Relaxed structures from a DFT study of one Ga atom on free-standing monolayer 1T-PtS2 with two S vacancies, one in each face and as close as they can be

They can include metastable forms and reference structures, such as a clean host or a free molecule. Learned potentials proposed many of the starting structures, and made any amorphous part.

A slab (GaPt16S30, net moment 1 μB), relaxed in r2SCAN+rVV10:
47
Lattice="14.0943 0 0 -7.0471 12.206 0 0 0 16" pbc="T T F"
S 0.854 2.466 6.246
S -0.882 5.577 6.231
S -2.66 8.657 6.232
S 0.898 8.658 6.225
S -4.487 11.716 6.247
S 7.958 2.545 6.328
S 11.457 2.514 6.293
S 4.416 2.552 6.313
S 2.662 5.59 6.263
S 6.181 5.622 6.328
S 9.693 5.598 6.302
S 4.461 8.704 6.293
S 7.904 8.668 6.293
S -0.878 11.719 6.263
S 2.719 11.721 6.293
Pt 2.607 1.508 7.438
Pt 6.163 1.531 7.544
Pt 0.877 4.545 7.465
Pt -2.619 4.551 7.513
Pt 4.405 4.575 7.544
Pt -0.878 7.632 7.462
Pt 2.662 7.647 7.488
Pt -4.417 7.666 7.513
Pt -2.675 10.696 7.466
Pt 0.905 10.691 7.488
Pt -0.724 1.367 7.57
Pt 9.737 1.525 7.569
Pt 7.943 4.588 7.565
Pt 6.188 7.674 7.569
Pt 4.454 10.711 7.591
Pt -6.228 10.9 7.572
S 4.345 0.498 8.747
S -0.846 3.53 8.73
S 2.601 3.518 8.746
S -2.625 6.624 8.733
S 0.878 6.61 8.711
S -4.414 9.711 8.731
S -0.885 9.664 8.712
S 2.632 9.659 8.733
S 7.94 0.498 8.776
S 11.546 0.496 8.794
S 6.17 3.564 8.808
S 9.721 3.568 8.802
S 4.4 6.631 8.776
S 7.949 6.637 8.802
S 6.2 9.754 8.795
Ga 0.399 0.235 9.775

A slab (GaPt16S30, net moment 1 μB), relaxed in r2SCAN+rVV10:
47
Lattice="14.0943 0 0 -7.0471 12.206 0 0 0 16" pbc="T T F"
S 7.927 2.546 6.721
S 11.367 2.548 6.686
S 4.496 2.601 6.677
S -0.871 5.588 6.734
S 2.638 5.599 6.749
S 6.165 5.597 6.723
S 9.69 5.597 6.725
S 7.888 8.575 6.686
S -2.644 8.659 6.732
S 0.899 8.658 6.724
S -0.879 11.694 6.747
S 4.447 8.716 6.779
S 2.722 11.703 6.778
S 0.817 2.474 6.873
S -4.493 11.679 6.869
Pt 6.168 1.534 7.976
Pt 9.672 1.529 8.005
Pt 0.876 4.581 8.015
Pt 4.41 4.579 7.979
Pt 7.928 4.581 7.97
Pt 11.449 4.572 7.972
Pt -0.872 7.635 7.968
Pt 6.158 7.618 8.006
Pt 9.682 7.634 7.97
Pt 2.663 7.656 7.982
Pt -2.641 10.676 8.013
Pt 0.912 10.687 7.981
Pt 2.661 1.534 8.062
Pt 4.468 10.721 8.099
Pt 13.098 1.589 8.185
Pt 7.928 10.557 8.183
Ga 0.778 0.456 9.222
S 7.914 0.507 9.244
S 6.173 3.566 9.226
S 9.681 3.573 9.229
S -2.632 6.622 9.221
S 0.887 6.637 9.228
S 4.394 6.606 9.245
S 7.934 6.603 9.23
S -0.856 9.657 9.228
S 2.629 9.658 9.245
S 4.427 0.511 9.26
S 11.388 0.529 9.323
S 2.655 3.577 9.263
S -0.9 3.667 9.299
S -4.321 9.597 9.297
S 6.152 9.607 9.323

A slab (GaPt16S30, net moment 1 μB), relaxed in r2SCAN+rVV10:
47
Lattice="14.0943 0 0 -7.0471 12.206 0 0 0 16" pbc="T T F"
S 1.366 2.633 6.468
S 11.028 2.586 6.606
S -0.896 5.634 6.692
Pt -0.845 2.249 6.755
S 2.748 5.644 6.834
S 4.51 2.545 6.925
S 6.171 5.607 6.938
S 9.597 5.633 6.869
S -2.664 8.646 6.883
S 0.887 8.648 6.892
S 7.913 8.657 6.948
S -4.428 11.645 6.918
S 7.877 2.51 6.967
S 4.418 8.688 6.977
S 2.641 11.639 6.984
S -0.883 11.696 6.953
Pt 0.941 4.573 7.909
Pt 2.69 1.47 8.037
Pt 11.394 4.569 7.961
Ga 13.251 0.211 8.056
Pt -0.89 7.601 8.08
Pt 6.156 1.496 8.244
Pt 9.665 1.494 8.176
Pt 4.416 4.565 8.159
Pt 7.909 4.578 8.178
Pt 2.643 7.615 8.152
Pt 9.675 7.635 8.158
Pt 6.176 7.662 8.205
Pt -2.655 10.645 8.169
Pt 0.861 10.638 8.205
Pt -6.145 10.769 8.208
Pt 4.367 10.637 8.253
S -0.847 3.317 8.773
S 2.58 3.525 9.287
S -2.617 6.534 9.308
S 0.839 6.508 9.295
S 4.317 0.467 9.43
S 9.726 3.575 9.35
S 4.398 6.602 9.415
S 7.936 6.611 9.43
S -0.904 9.582 9.414
S 7.933 0.46 9.488
S 11.417 0.477 9.482
S 6.159 3.558 9.463
S 2.47 9.526 9.532
S -4.339 9.611 9.463
S 6.201 9.709 9.453

A slab (GaPt16S30, net moment 1 μB), relaxed in r2SCAN+rVV10:
47
Lattice="14.0943 0 0 -7.0471 12.206 0 0 0 16" pbc="T T F"
S 0.883 2.44 6.57
S 4.445 2.535 6.618
S 7.932 2.542 6.644
S 2.629 5.549 6.557
S 6.223 5.596 6.599
S 0.842 8.641 6.561
S 7.936 8.634 6.592
S -2.668 8.676 6.634
S 4.435 8.655 6.552
S -0.927 11.711 6.643
S 2.631 11.696 6.564
S 11.508 2.518 6.675
S 9.773 5.539 6.691
S -0.898 5.561 6.667
S -4.521 11.795 6.734
Pt 13.099 0.848 7.308
Pt 4.431 4.591 7.83
Pt 2.641 7.619 7.779
Pt 6.187 7.658 7.838
Pt 0.863 10.672 7.828
Pt 6.16 1.527 7.898
Pt 9.694 1.511 7.857
Pt 0.889 4.587 7.88
Pt 7.954 4.575 7.891
Pt -0.897 7.638 7.859
Pt 9.678 7.643 7.868
Pt -2.714 10.714 7.885
Pt 4.377 10.65 7.86
Pt 7.801 10.852 7.915
Pt 2.632 1.59 7.975
Pt -2.587 4.527 7.979
S 11.54 0.459 8.927
Ga 0.372 1.755 9.033
S 4.407 6.635 9.048
S 2.616 9.617 9.026
S 7.94 0.482 9.106
S 6.171 3.587 9.115
S 2.692 3.658 9.149
S -2.646 6.638 9.15
S 0.907 6.625 9.059
S 7.926 6.628 9.116
S -4.482 9.686 9.095
S -0.9 9.668 9.099
S 6.14 9.716 9.072
S 4.379 0.533 9.169
S 9.7 3.511 9.164
S -0.74 3.783 9.448
